Relaxed crystal structures

Na2Sm2Ti3O10 (I4/mmm), relaxed in r2SCAN:
{"group": "I4/mmm", "cell": {"a": 3.802, "c": 28.377}, "sites": [["Na", "4e", 0, 0, 0.288], ["Sm", "4e", 0, 0, 0.4246], ["Ti", "2a", 0, 0, 0], ["Ti", "4e", 0, 0, 0.1465], ["O", "4c", 0, 0.5, 0], ["O", "4e", 0, 0, 0.0674], ["O", "4e", 0, 0, 0.208], ["O", "8g", 0, 0.5, 0.1312]]}

TiTaSbO6 (Pna21), relaxed in r2SCAN:
{"group": "Pna2_1", "cell": {"a": 11.054, "b": 5.42, "c": 7.754}, "sites": [["Ti", "4a", 0.3598, 0.5413, 0.506], ["Ta", "4a", 0.3534, 0.5443, 1.0033], ["Sb", "4a", 0.4696, 0.1257, 0.2544], ["O", "4a", 0.2787, 0.8414, 0.4487], ["O", "4a", 0.2721, 0.8469, 0.0615], ["O", "4a", 0.5223, 0.7291, 0.4943], ["O", "4a", 0.5208, 0.7271, 0.0157], ["O", "4a", 0.6203, 0.3553, 0.2548], ["O", "4a", 0.3618, 0.4425, 0.2551]]}
